Relaxed crystal structures

Cs2Te (P-3m1), relaxed in HSE06+D3:
{"group": "P-3m1", "cell": {"a": 5.765, "c": 5.021}, "sites": [["Te", "1a", 0, 0, 0], ["Cs", "2d", "1/3", "2/3", 0.3194]]}
